Relaxed structures from a DFT study of an adlayer of NH2 on Ru(10-15)

They can include metastable forms and reference structures, such as a clean host or a free molecule. Learned potentials proposed many of the starting structures, and made any amorphous part.

A slab (H2NRu80), relaxed in rev-vdW-DF2 with the first 40 atoms held:
83
Lattice="12.5651 0 0 -1.1695 10.7792 0 0 0 22.5" pbc="T T F"
Ru 6.883 0.747 6
Ru 6.591 3.442 6
Ru 6.299 6.136 6
Ru 6.006 8.831 6
Ru 0.308 0.034 6.134
Ru 0.016 2.728 6.134
Ru -0.276 5.423 6.134
Ru -0.569 8.118 6.134
Ru 4.544 1.856 6.804
Ru 4.252 4.551 6.804
Ru 3.96 7.246 6.804
Ru 3.667 9.941 6.804
Ru 10.535 1.143 6.937
Ru 10.242 3.838 6.937
Ru 9.95 6.533 6.937
Ru 9.657 9.227 6.937
Ru 2.498 0.271 7.607
Ru 2.205 2.966 7.607
Ru 1.913 5.661 7.607
Ru 1.621 8.355 7.607
Ru 8.196 2.252 7.741
Ru 7.903 4.947 7.741
Ru 7.611 7.642 7.741
Ru 7.318 10.337 7.741
Ru 0.159 1.381 8.411
Ru -0.134 4.075 8.411
Ru -0.426 6.77 8.411
Ru -0.718 9.465 8.411
Ru 6.149 0.667 8.544
Ru 5.857 3.362 8.544
Ru 5.564 6.057 8.544
Ru 5.272 8.752 8.544
Ru 10.385 2.49 9.214
Ru 10.092 5.185 9.214
Ru 9.8 7.88 9.214
Ru 9.508 10.574 9.214
Ru 3.81 1.777 9.348
Ru 3.518 4.471 9.348
Ru 3.225 7.166 9.348
Ru 2.933 9.861 9.348
Ru 8.348 0.904 10.009
Ru 8.053 3.601 10.011
Ru 7.763 6.297 10.009
Ru 7.472 8.991 10.01
Ru 1.765 0.19 10.11
Ru 1.474 2.886 10.112
Ru 1.18 5.582 10.11
Ru 0.89 8.276 10.111
Ru 5.998 2.009 10.803
Ru 5.705 4.716 10.803
Ru 5.42 7.401 10.79
Ru 5.127 10.104 10.79
Ru 11.972 1.297 10.932
Ru 11.674 3.993 10.933
Ru 11.385 6.69 10.934
Ru 11.09 9.384 10.935
Ru 3.927 0.431 11.649
Ru 3.637 3.121 11.611
Ru 3.343 5.811 11.649
Ru 9.621 2.407 11.745
Ru 9.328 5.104 11.746
Ru 9.046 7.798 11.74
Ru 3.048 8.51 11.654
Ru 8.754 10.492 11.741
Ru 1.582 1.535 12.318
Ru 1.284 4.227 12.318
Ru 0.991 6.926 12.324
Ru 0.701 9.614 12.323
Ru 7.543 0.828 12.479
Ru 7.299 3.519 12.454
Ru 6.96 6.202 12.478
Ru 6.672 8.905 12.467
Ru 11.887 2.651 13.078
Ru 11.595 5.348 13.078
Ru 11.309 8.044 13.08
Ru 11.015 10.742 13.079
Ru 4.739 7.32 13.222
Ru 4.445 10.036 13.222
Ru 5.319 1.861 13.29
Ru 5.008 4.714 13.29
N 5.002 3.27 14.783
H 4.093 3.171 15.25
H 5.74 3.35 15.489

A slab (H2NRu80), relaxed in rev-vdW-DF2 with the first 40 atoms held:
83
Lattice="12.5651 0 0 -1.1695 10.7792 0 0 0 22.5" pbc="T T F"
Ru 6.883 0.747 6
Ru 6.591 3.442 6
Ru 6.299 6.136 6
Ru 6.006 8.831 6
Ru 0.308 0.034 6.134
Ru 0.016 2.728 6.134
Ru -0.276 5.423 6.134
Ru -0.569 8.118 6.134
Ru 4.544 1.856 6.804
Ru 4.252 4.551 6.804
Ru 3.96 7.246 6.804
Ru 3.667 9.941 6.804
Ru 10.535 1.143 6.937
Ru 10.242 3.838 6.937
Ru 9.95 6.533 6.937
Ru 9.657 9.227 6.937
Ru 2.498 0.271 7.607
Ru 2.205 2.966 7.607
Ru 1.913 5.661 7.607
Ru 1.621 8.355 7.607
Ru 8.196 2.252 7.741
Ru 7.903 4.947 7.741
Ru 7.611 7.642 7.741
Ru 7.318 10.337 7.741
Ru 0.159 1.381 8.411
Ru -0.134 4.075 8.411
Ru -0.426 6.77 8.411
Ru -0.718 9.465 8.411
Ru 6.149 0.667 8.544
Ru 5.857 3.362 8.544
Ru 5.564 6.057 8.544
Ru 5.272 8.752 8.544
Ru 10.385 2.49 9.214
Ru 10.092 5.185 9.214
Ru 9.8 7.88 9.214
Ru 9.508 10.574 9.214
Ru 3.81 1.777 9.348
Ru 3.518 4.471 9.348
Ru 3.225 7.166 9.348
Ru 2.933 9.861 9.348
Ru 8.348 0.907 10.008
Ru 8.056 3.601 10.01
Ru 7.763 6.294 10.008
Ru 7.475 8.991 10.013
Ru 1.766 0.196 10.111
Ru 1.473 2.881 10.118
Ru 1.18 5.585 10.118
Ru 0.89 8.271 10.111
Ru 6.004 2.016 10.793
Ru 5.708 4.711 10.797
Ru 5.419 7.404 10.795
Ru 5.123 10.099 10.797
Ru 11.965 1.305 10.935
Ru 11.673 3.993 10.935
Ru 11.381 6.682 10.936
Ru 11.105 9.385 10.942
Ru 3.926 0.428 11.649
Ru 3.632 3.122 11.645
Ru 3.34 5.815 11.646
Ru 3.05 8.508 11.647
Ru 9.63 2.404 11.74
Ru 9.336 5.108 11.739
Ru 9.051 7.796 11.727
Ru 8.758 10.496 11.726
Ru 1.558 1.52 12.335
Ru 1.284 4.228 12.322
Ru 0.971 6.931 12.335
Ru 0.743 9.623 12.301
Ru 7.551 0.82 12.469
Ru 7.255 3.515 12.472
Ru 6.966 6.21 12.47
Ru 6.669 8.905 12.473
Ru 11.885 2.665 13.086
Ru 11.595 5.336 13.086
Ru 11.313 8.097 13.132
Ru 11.033 10.688 13.132
Ru 5.321 1.94 13.229
Ru 5.028 4.636 13.231
Ru 4.739 7.331 13.229
Ru 4.449 10.027 13.231
N 10.827 9.355 14.742
H 9.882 9.253 15.125
H 11.499 9.427 15.509

A slab (H2NRu80), relaxed in rev-vdW-DF2 with the first 40 atoms held:
83
Lattice="12.5651 0 0 -1.1695 10.7792 0 0 0 22.5" pbc="T T F"
Ru 6.883 0.747 6
Ru 6.591 3.442 6
Ru 6.299 6.136 6
Ru 6.006 8.831 6
Ru 0.308 0.034 6.134
Ru 0.016 2.728 6.134
Ru -0.276 5.423 6.134
Ru -0.569 8.118 6.134
Ru 4.544 1.856 6.804
Ru 4.252 4.551 6.804
Ru 3.96 7.246 6.804
Ru 3.667 9.941 6.804
Ru 10.535 1.143 6.937
Ru 10.242 3.838 6.937
Ru 9.95 6.533 6.937
Ru 9.657 9.227 6.937
Ru 2.498 0.271 7.607
Ru 2.205 2.966 7.607
Ru 1.913 5.661 7.607
Ru 1.621 8.355 7.607
Ru 8.196 2.252 7.741
Ru 7.903 4.947 7.741
Ru 7.611 7.642 7.741
Ru 7.318 10.337 7.741
Ru 0.159 1.381 8.411
Ru -0.134 4.075 8.411
Ru -0.426 6.77 8.411
Ru -0.718 9.465 8.411
Ru 6.149 0.667 8.544
Ru 5.857 3.362 8.544
Ru 5.564 6.057 8.544
Ru 5.272 8.752 8.544
Ru 10.385 2.49 9.214
Ru 10.092 5.185 9.214
Ru 9.8 7.88 9.214
Ru 9.508 10.574 9.214
Ru 3.81 1.777 9.348
Ru 3.518 4.471 9.348
Ru 3.225 7.166 9.348
Ru 2.933 9.861 9.348
Ru 8.346 0.909 10.006
Ru 8.066 3.607 10.026
Ru 7.775 6.291 10.026
Ru 7.469 8.988 10.007
Ru 1.771 0.191 10.111
Ru 1.47 2.888 10.113
Ru 1.181 5.58 10.114
Ru 0.885 8.273 10.113
Ru 5.997 2.015 10.801
Ru 5.705 4.712 10.789
Ru 5.415 7.402 10.798
Ru 5.119 10.098 10.794
Ru 11.967 1.294 10.933
Ru 11.68 3.995 10.939
Ru 11.388 6.687 10.939
Ru 11.089 9.388 10.933
Ru 3.927 0.422 11.641
Ru 3.63 3.117 11.643
Ru 3.335 5.815 11.649
Ru 3.048 8.517 11.638
Ru 9.632 2.385 11.738
Ru 9.042 7.821 11.738
Ru 8.745 10.492 11.738
Ru 9.294 5.098 11.847
Ru 1.58 1.542 12.32
Ru 1.294 4.226 12.334
Ru 1.001 6.927 12.334
Ru 0.705 9.61 12.32
Ru 7.546 0.823 12.468
Ru 7.229 3.487 12.474
Ru 6.934 6.233 12.475
Ru 6.669 8.901 12.469
Ru 11.917 2.631 13.079
Ru 11.604 5.349 13.078
Ru 11.325 8.07 13.078
Ru 11.011 10.737 13.085
Ru 5.305 1.933 13.235
Ru 5.019 4.634 13.228
Ru 4.717 7.335 13.232
Ru 4.443 10.026 13.232
N 9.733 5.146 13.927
H 9.52 4.282 14.435
H 9.34 5.945 14.435

A slab (H8N4Ru80), relaxed in rev-vdW-DF2 with the first 40 atoms held:
92
Lattice="12.5651 0 0 -1.1695 10.7792 0 0 0 22.5" pbc="T T F"
Ru 6.883 0.747 6
Ru 6.591 3.442 6
Ru 6.299 6.136 6
Ru 6.006 8.831 6
Ru 0.308 0.034 6.134
Ru 0.016 2.728 6.134
Ru -0.276 5.423 6.134
Ru -0.569 8.118 6.134
Ru 4.544 1.856 6.804
Ru 4.252 4.551 6.804
Ru 3.96 7.246 6.804
Ru 3.667 9.941 6.804
Ru 10.535 1.143 6.937
Ru 10.242 3.838 6.937
Ru 9.95 6.533 6.937
Ru 9.657 9.227 6.937
Ru 2.498 0.271 7.607
Ru 2.205 2.966 7.607
Ru 1.913 5.661 7.607
Ru 1.621 8.355 7.607
Ru 8.196 2.252 7.741
Ru 7.903 4.947 7.741
Ru 7.611 7.642 7.741
Ru 7.318 10.337 7.741
Ru 0.159 1.381 8.411
Ru -0.134 4.075 8.411
Ru -0.426 6.77 8.411
Ru -0.718 9.465 8.411
Ru 6.149 0.667 8.544
Ru 5.857 3.362 8.544
Ru 5.564 6.057 8.544
Ru 5.272 8.752 8.544
Ru 10.385 2.49 9.214
Ru 10.092 5.185 9.214
Ru 9.8 7.88 9.214
Ru 9.508 10.574 9.214
Ru 3.81 1.777 9.348
Ru 3.518 4.471 9.348
Ru 3.225 7.166 9.348
Ru 2.933 9.861 9.348
Ru 8.353 0.906 10.018
Ru 8.052 3.601 10.014
Ru 7.768 6.296 10.018
Ru 7.467 8.99 10.014
Ru 1.759 0.183 10.114
Ru 1.467 2.894 10.116
Ru 1.174 5.573 10.114
Ru 0.882 8.284 10.116
Ru 5.998 2.006 10.802
Ru 5.713 4.717 10.795
Ru 5.413 7.396 10.802
Ru 5.128 10.107 10.795
Ru 11.986 1.301 10.943
Ru 11.673 3.992 10.933
Ru 11.401 6.691 10.943
Ru 11.088 9.382 10.933
Ru 3.926 0.426 11.642
Ru 3.63 3.121 11.614
Ru 3.341 5.816 11.642
Ru 3.046 8.511 11.614
Ru 9.63 2.415 11.722
Ru 9.337 5.096 11.727
Ru 9.045 7.805 11.722
Ru 8.753 10.486 11.727
Ru 1.619 1.544 12.306
Ru 1.24 4.22 12.349
Ru 1.035 6.934 12.306
Ru 0.655 9.609 12.349
Ru 7.548 0.819 12.49
Ru 7.299 3.519 12.455
Ru 6.963 6.209 12.49
Ru 6.714 8.908 12.455
Ru 12.187 0.013 13.133
Ru 11.911 2.599 13.136
Ru 11.602 5.403 13.133
Ru 11.326 7.989 13.136
Ru 5.324 1.843 13.291
Ru 5.011 4.729 13.284
Ru 4.74 7.233 13.291
Ru 4.426 10.118 13.284
N 11.622 1.26 14.727
N 11.038 6.65 14.727
N 4.915 3.262 14.755
N 4.331 8.652 14.755
H 10.657 1.158 15.053
H 10.072 6.548 15.052
H 3.979 3.164 15.163
H 3.395 8.553 15.162
H 12.25 1.325 15.532
H 5.609 3.34 15.504
H 11.665 6.714 15.532
H 5.024 8.73 15.504

A slab (H8N4Ru80), relaxed in rev-vdW-DF2 with the first 40 atoms held:
92
Lattice="12.5651 0 0 -1.1695 10.7792 0 0 0 22.5" pbc="T T F"
Ru 6.883 0.747 6
Ru 6.591 3.442 6
Ru 6.299 6.136 6
Ru 6.006 8.831 6
Ru 0.308 0.034 6.134
Ru 0.016 2.728 6.134
Ru -0.276 5.423 6.134
Ru -0.569 8.118 6.134
Ru 4.544 1.856 6.804
Ru 4.252 4.551 6.804
Ru 3.96 7.246 6.804
Ru 3.667 9.941 6.804
Ru 10.535 1.143 6.937
Ru 10.242 3.838 6.937
Ru 9.95 6.533 6.937
Ru 9.657 9.227 6.937
Ru 2.498 0.271 7.607
Ru 2.205 2.966 7.607
Ru 1.913 5.661 7.607
Ru 1.621 8.355 7.607
Ru 8.196 2.252 7.741
Ru 7.903 4.947 7.741
Ru 7.611 7.642 7.741
Ru 7.318 10.337 7.741
Ru 0.159 1.381 8.411
Ru -0.134 4.075 8.411
Ru -0.426 6.77 8.411
Ru -0.718 9.465 8.411
Ru 6.149 0.667 8.544
Ru 5.857 3.362 8.544
Ru 5.564 6.057 8.544
Ru 5.272 8.752 8.544
Ru 10.385 2.49 9.214
Ru 10.092 5.185 9.214
Ru 9.8 7.88 9.214
Ru 9.508 10.574 9.214
Ru 3.81 1.777 9.348
Ru 3.518 4.471 9.348
Ru 3.225 7.166 9.348
Ru 2.933 9.861 9.348
Ru 8.349 0.906 10.013
Ru 8.057 3.601 10.019
Ru 7.764 6.296 10.013
Ru 7.472 8.991 10.019
Ru 1.757 0.198 10.113
Ru 1.468 2.877 10.116
Ru 1.172 5.588 10.113
Ru 0.883 8.267 10.116
Ru 6.007 2.008 10.795
Ru 5.704 4.718 10.801
Ru 5.422 7.398 10.795
Ru 5.12 10.108 10.802
Ru 11.973 1.3 10.932
Ru 11.686 3.995 10.944
Ru 11.389 6.689 10.932
Ru 11.101 9.384 10.944
Ru 3.926 0.426 11.645
Ru 3.631 3.12 11.611
Ru 3.341 5.815 11.645
Ru 3.046 8.51 11.611
Ru 9.629 2.401 11.726
Ru 9.335 5.11 11.725
Ru 9.044 7.79 11.726
Ru 8.75 10.5 11.725
Ru 1.532 1.531 12.348
Ru 1.326 4.229 12.305
Ru 0.947 6.921 12.348
Ru 0.741 9.619 12.305
Ru 7.554 0.822 12.485
Ru 7.295 3.519 12.458
Ru 6.969 6.212 12.485
Ru 6.71 8.909 12.458
Ru 11.898 2.71 13.136
Ru 11.616 5.296 13.134
Ru 11.313 8.1 13.136
Ru 11.031 10.686 13.134
Ru 5.323 1.847 13.284
Ru 5.011 4.734 13.29
Ru 4.738 7.236 13.284
Ru 4.426 10.123 13.29
N 11.343 3.959 14.732
N 10.759 9.349 14.732
N 4.908 3.259 14.753
N 4.322 8.649 14.753
H 10.384 3.854 15.075
H 9.8 9.243 15.076
H 3.969 3.154 15.155
H 3.384 8.543 15.154
H 5.597 3.331 15.507
H 11.984 4.03 15.526
H 5.011 8.72 15.507
H 11.4 9.42 15.525

A slab (H8N4Ru80), relaxed in rev-vdW-DF2 with the first 40 atoms held:
92
Lattice="12.5651 0 0 -1.1695 10.7792 0 0 0 22.5" pbc="T T F"
Ru 6.883 0.747 6
Ru 6.591 3.442 6
Ru 6.299 6.136 6
Ru 6.006 8.831 6
Ru 0.308 0.034 6.134
Ru 0.016 2.728 6.134
Ru -0.276 5.423 6.134
Ru -0.569 8.118 6.134
Ru 4.544 1.856 6.804
Ru 4.252 4.551 6.804
Ru 3.96 7.246 6.804
Ru 3.667 9.941 6.804
Ru 10.535 1.143 6.937
Ru 10.242 3.838 6.937
Ru 9.95 6.533 6.937
Ru 9.657 9.227 6.937
Ru 2.498 0.271 7.607
Ru 2.205 2.966 7.607
Ru 1.913 5.661 7.607
Ru 1.621 8.355 7.607
Ru 8.196 2.252 7.741
Ru 7.903 4.947 7.741
Ru 7.611 7.642 7.741
Ru 7.318 10.337 7.741
Ru 0.159 1.381 8.411
Ru -0.134 4.075 8.411
Ru -0.426 6.77 8.411
Ru -0.718 9.465 8.411
Ru 6.149 0.667 8.544
Ru 5.857 3.362 8.544
Ru 5.564 6.057 8.544
Ru 5.272 8.752 8.544
Ru 10.385 2.49 9.214
Ru 10.092 5.185 9.214
Ru 9.8 7.88 9.214
Ru 9.508 10.574 9.214
Ru 3.81 1.777 9.348
Ru 3.518 4.471 9.348
Ru 3.225 7.166 9.348
Ru 2.933 9.861 9.348
Ru 8.351 0.905 10.013
Ru 8.057 3.599 10.018
Ru 7.766 6.293 10.016
Ru 7.467 8.994 10.013
Ru 1.761 0.19 10.116
Ru 1.468 2.884 10.118
Ru 1.178 5.579 10.107
Ru 0.884 8.274 10.117
Ru 6.002 2.005 10.8
Ru 5.71 4.716 10.799
Ru 5.416 7.399 10.8
Ru 5.127 10.108 10.795
Ru 11.976 1.294 10.92
Ru 11.685 4.007 10.948
Ru 11.39 6.693 10.931
Ru 11.094 9.375 10.935
Ru 3.926 0.431 11.645
Ru 3.632 3.118 11.612
Ru 3.349 5.818 11.644
Ru 3.04 8.505 11.617
Ru 9.634 2.408 11.732
Ru 9.332 5.1 11.726
Ru 9.04 7.801 11.715
Ru 8.75 10.496 11.742
Ru 1.558 1.545 12.334
Ru 1.333 4.234 12.312
Ru 1.004 6.91 12.319
Ru 0.678 9.61 12.338
Ru 7.555 0.82 12.486
Ru 7.298 3.519 12.457
Ru 6.967 6.209 12.487
Ru 6.715 8.908 12.455
Ru 11.931 2.699 13.114
Ru 11.35 8.004 13.107
Ru 10.996 10.749 13.082
Ru 11.564 5.338 13.243
Ru 5.327 1.845 13.288
Ru 5.014 4.73 13.292
Ru 4.743 7.234 13.293
Ru 4.421 10.12 13.28
H 9.644 6.665 14.643
N 10.664 6.745 14.58
N 4.918 3.257 14.759
N 11.663 3.87 14.79
N 4.335 8.657 14.755
H 3.982 3.151 15.165
H 3.401 8.556 15.166
H 10.791 3.763 15.317
H -0.12 3.948 15.443
H 5.612 3.33 15.508
H 11.067 6.783 15.521
H 5.032 8.738 15.501

A slab (H8N4Ru80), relaxed in rev-vdW-DF2 with the first 40 atoms held:
92
Lattice="12.5651 0 0 -1.1695 10.7792 0 0 0 22.5" pbc="T T F"
Ru 6.883 0.747 6
Ru 6.591 3.442 6
Ru 6.299 6.136 6
Ru 6.006 8.831 6
Ru 0.308 0.034 6.134
Ru 0.016 2.728 6.134
Ru -0.276 5.423 6.134
Ru -0.569 8.118 6.134
Ru 4.544 1.856 6.804
Ru 4.252 4.551 6.804
Ru 3.96 7.246 6.804
Ru 3.667 9.941 6.804
Ru 10.535 1.143 6.937
Ru 10.242 3.838 6.937
Ru 9.95 6.533 6.937
Ru 9.657 9.227 6.937
Ru 2.498 0.271 7.607
Ru 2.205 2.966 7.607
Ru 1.913 5.661 7.607
Ru 1.621 8.355 7.607
Ru 8.196 2.252 7.741
Ru 7.903 4.947 7.741
Ru 7.611 7.642 7.741
Ru 7.318 10.337 7.741
Ru 0.159 1.381 8.411
Ru -0.134 4.075 8.411
Ru -0.426 6.77 8.411
Ru -0.718 9.465 8.411
Ru 6.149 0.667 8.544
Ru 5.857 3.362 8.544
Ru 5.564 6.057 8.544
Ru 5.272 8.752 8.544
Ru 10.385 2.49 9.214
Ru 10.092 5.185 9.214
Ru 9.8 7.88 9.214
Ru 9.508 10.574 9.214
Ru 3.81 1.777 9.348
Ru 3.518 4.471 9.348
Ru 3.225 7.166 9.348
Ru 2.933 9.861 9.348
Ru 8.344 0.908 10.016
Ru 8.062 3.603 10.017
Ru 7.762 6.297 10.014
Ru 7.471 8.987 10.012
Ru 1.761 0.192 10.116
Ru 1.471 2.887 10.107
Ru 1.175 5.582 10.119
Ru 0.884 8.275 10.116
Ru 6 2.02 10.8
Ru 5.712 4.704 10.8
Ru 5.417 7.413 10.797
Ru 5.127 10.093 10.797
Ru 11.964 1.293 10.933
Ru 11.698 3.982 10.945
Ru 11.383 6.694 10.922
Ru 11.1 9.393 10.936
Ru 3.915 0.43 11.616
Ru 3.641 3.118 11.645
Ru 3.34 5.817 11.613
Ru 3.051 8.506 11.644
Ru 9.623 2.41 11.726
Ru 9.341 5.103 11.733
Ru 9.042 7.799 11.739
Ru 8.749 10.487 11.715
Ru 1.58 1.547 12.318
Ru 1.339 4.234 12.31
Ru 0.971 6.906 12.335
Ru 0.684 9.62 12.335
Ru 7.588 0.823 12.456
Ru 7.261 3.513 12.488
Ru 7.01 6.214 12.455
Ru 6.673 8.907 12.487
Ru 12.221 0.003 13.109
Ru 11.646 5.307 13.112
Ru 11.291 8.035 13.083
Ru 11.851 2.661 13.241
Ru 5.307 2.038 13.292
Ru 5.034 4.54 13.292
Ru 4.721 7.426 13.286
Ru 4.441 9.929 13.283
H 10.236 0.946 14.602
N 11.251 1.089 14.561
N 5.188 0.56 14.752
N 11.635 4.11 14.791
N 4.636 5.96 14.759
H 4.247 0.457 15.146
H 3.704 5.863 15.175
H 10.76 4.03 15.318
H -0.15 4.203 15.445
H 5.873 0.632 15.509
H 11.632 1.135 15.51
H 5.337 6.04 15.501

A slab (H16N8Ru80), relaxed in rev-vdW-DF2 with the first 40 atoms held:
104
Lattice="12.5651 0 0 -1.1695 10.7792 0 0 0 22.5" pbc="T T F"
Ru 6.883 0.747 6
Ru 6.591 3.442 6
Ru 6.299 6.136 6
Ru 6.006 8.831 6
Ru 0.308 0.034 6.134
Ru 0.016 2.728 6.134
Ru -0.276 5.423 6.134
Ru -0.569 8.118 6.134
Ru 4.544 1.856 6.804
Ru 4.252 4.551 6.804
Ru 3.96 7.246 6.804
Ru 3.667 9.941 6.804
Ru 10.535 1.143 6.937
Ru 10.242 3.838 6.937
Ru 9.95 6.533 6.937
Ru 9.657 9.227 6.937
Ru 2.498 0.271 7.607
Ru 2.205 2.966 7.607
Ru 1.913 5.661 7.607
Ru 1.621 8.355 7.607
Ru 8.196 2.252 7.741
Ru 7.903 4.947 7.741
Ru 7.611 7.642 7.741
Ru 7.318 10.337 7.741
Ru 0.159 1.381 8.411
Ru -0.134 4.075 8.411
Ru -0.426 6.77 8.411
Ru -0.718 9.465 8.411
Ru 6.149 0.667 8.544
Ru 5.857 3.362 8.544
Ru 5.564 6.057 8.544
Ru 5.272 8.752 8.544
Ru 10.385 2.49 9.214
Ru 10.092 5.185 9.214
Ru 9.8 7.88 9.214
Ru 9.508 10.574 9.214
Ru 3.81 1.777 9.348
Ru 3.518 4.471 9.348
Ru 3.225 7.166 9.348
Ru 2.933 9.861 9.348
Ru 8.337 0.905 10.022
Ru 8.053 3.602 10.017
Ru 7.752 6.295 10.022
Ru 7.468 8.992 10.017
Ru 1.748 0.193 10.116
Ru 1.471 2.879 10.12
Ru 1.163 5.583 10.116
Ru 0.886 8.268 10.12
Ru 5.998 2.012 10.792
Ru 5.71 4.712 10.792
Ru 5.413 7.402 10.792
Ru 5.125 10.102 10.792
Ru 11.951 1.296 10.928
Ru 11.366 6.685 10.928
Ru 11.698 3.997 10.966
Ru 11.113 9.386 10.966
Ru 3.906 0.437 11.593
Ru 3.641 3.111 11.636
Ru 3.321 5.826 11.593
Ru 3.056 8.501 11.636
Ru 9.613 2.408 11.709
Ru 9.324 5.101 11.708
Ru 9.028 7.798 11.709
Ru 8.739 10.49 11.708
Ru 1.551 1.529 12.327
Ru 1.373 4.234 12.295
Ru 0.966 6.918 12.327
Ru 0.788 9.624 12.295
Ru 7.316 3.523 12.449
Ru 6.732 8.912 12.449
Ru 7.571 0.824 12.472
Ru 6.986 6.214 12.472
Ru 11.879 2.7 13.21
Ru 11.608 5.299 13.21
Ru 11.294 8.09 13.21
Ru 11.023 10.688 13.21
Ru 5.276 2.002 13.327
Ru 4.982 4.571 13.326
Ru 4.691 7.391 13.327
Ru 4.397 9.961 13.326
H 10.014 1.082 14.23
H 9.43 6.471 14.23
N 11.027 1.192 14.375
N 10.443 6.582 14.375
N 4.675 0.517 14.643
N 4.091 5.906 14.644
H 3.653 0.422 14.674
H 3.069 5.811 14.675
N 11.942 4.019 14.83
N 11.357 9.409 14.83
N 5.576 3.339 14.907
N 4.989 8.729 14.907
H 6.525 3.45 15.274
H 0.271 4.103 15.318
H 5.938 8.84 15.275
H -0.313 9.493 15.317
H 11.238 1.214 15.379
H 10.653 6.604 15.379
H 11.186 3.941 15.519
H 10.602 9.331 15.519
H 5.057 0.559 15.594
H 4.474 5.948 15.594
H 4.918 3.264 15.691
H 4.33 8.653 15.691

A slab (H16N8Ru80), relaxed in rev-vdW-DF2 with the first 40 atoms held:
104
Lattice="12.5651 0 0 -1.1695 10.7792 0 0 0 22.5" pbc="T T F"
Ru 6.883 0.747 6
Ru 6.591 3.442 6
Ru 6.299 6.136 6
Ru 6.006 8.831 6
Ru 0.308 0.034 6.134
Ru 0.016 2.728 6.134
Ru -0.276 5.423 6.134
Ru -0.569 8.118 6.134
Ru 4.544 1.856 6.804
Ru 4.252 4.551 6.804
Ru 3.96 7.246 6.804
Ru 3.667 9.941 6.804
Ru 10.535 1.143 6.937
Ru 10.242 3.838 6.937
Ru 9.95 6.533 6.937
Ru 9.657 9.227 6.937
Ru 2.498 0.271 7.607
Ru 2.205 2.966 7.607
Ru 1.913 5.661 7.607
Ru 1.621 8.355 7.607
Ru 8.196 2.252 7.741
Ru 7.903 4.947 7.741
Ru 7.611 7.642 7.741
Ru 7.318 10.337 7.741
Ru 0.159 1.381 8.411
Ru -0.134 4.075 8.411
Ru -0.426 6.77 8.411
Ru -0.718 9.465 8.411
Ru 6.149 0.667 8.544
Ru 5.857 3.362 8.544
Ru 5.564 6.057 8.544
Ru 5.272 8.752 8.544
Ru 10.385 2.49 9.214
Ru 10.092 5.185 9.214
Ru 9.8 7.88 9.214
Ru 9.508 10.574 9.214
Ru 3.81 1.777 9.348
Ru 3.518 4.471 9.348
Ru 3.225 7.166 9.348
Ru 2.933 9.861 9.348
Ru 8.339 0.905 10.023
Ru 8.05 3.599 10.014
Ru 7.754 6.294 10.023
Ru 7.465 8.988 10.015
Ru 1.749 0.186 10.117
Ru 1.468 2.893 10.119
Ru 1.164 5.576 10.117
Ru 0.883 8.282 10.119
Ru 6.002 2.014 10.792
Ru 5.706 4.71 10.792
Ru 5.418 7.404 10.792
Ru 5.121 10.099 10.792
Ru 11.663 3.993 10.926
Ru 11.078 9.382 10.926
Ru 11.987 1.3 10.965
Ru 11.402 6.69 10.965
Ru 3.909 0.412 11.593
Ru 3.639 3.131 11.636
Ru 3.323 5.802 11.592
Ru 3.054 8.521 11.636
Ru 9.615 2.394 11.71
Ru 9.32 5.112 11.709
Ru 9.03 7.784 11.71
Ru 8.735 10.502 11.709
Ru 1.666 1.548 12.296
Ru 1.259 4.228 12.326
Ru 1.08 6.938 12.296
Ru 0.674 9.617 12.327
Ru 7.319 3.52 12.447
Ru 6.734 8.909 12.447
Ru 7.57 0.82 12.475
Ru 6.984 6.209 12.475
Ru 12.179 0.008 13.209
Ru 11.893 2.604 13.209
Ru 11.594 5.397 13.21
Ru 11.307 7.995 13.21
Ru 5.26 1.997 13.327
Ru 4.998 4.569 13.326
Ru 4.673 7.385 13.325
Ru 4.415 9.957 13.328
H 9.727 3.782 14.229
H 9.142 9.175 14.229
N 10.74 3.892 14.377
N 10.155 9.284 14.377
N 4.692 0.503 14.65
N 4.088 5.889 14.641
H 3.675 0.374 14.692
H 3.071 5.76 14.666
N 12.242 1.33 14.829
N 11.651 6.719 14.829
N 5.573 3.328 14.908
N 4.987 8.711 14.908
H 0.573 1.435 15.31
H 6.525 3.424 15.271
H -0.021 6.826 15.315
H 5.939 8.803 15.272
H 10.95 3.914 15.382
H 10.364 9.306 15.382
H 11.491 1.248 15.523
H 10.896 6.637 15.519
H 5.084 0.547 15.596
H 4.466 5.932 15.593
H 4.916 3.262 15.693
H 4.329 8.645 15.692
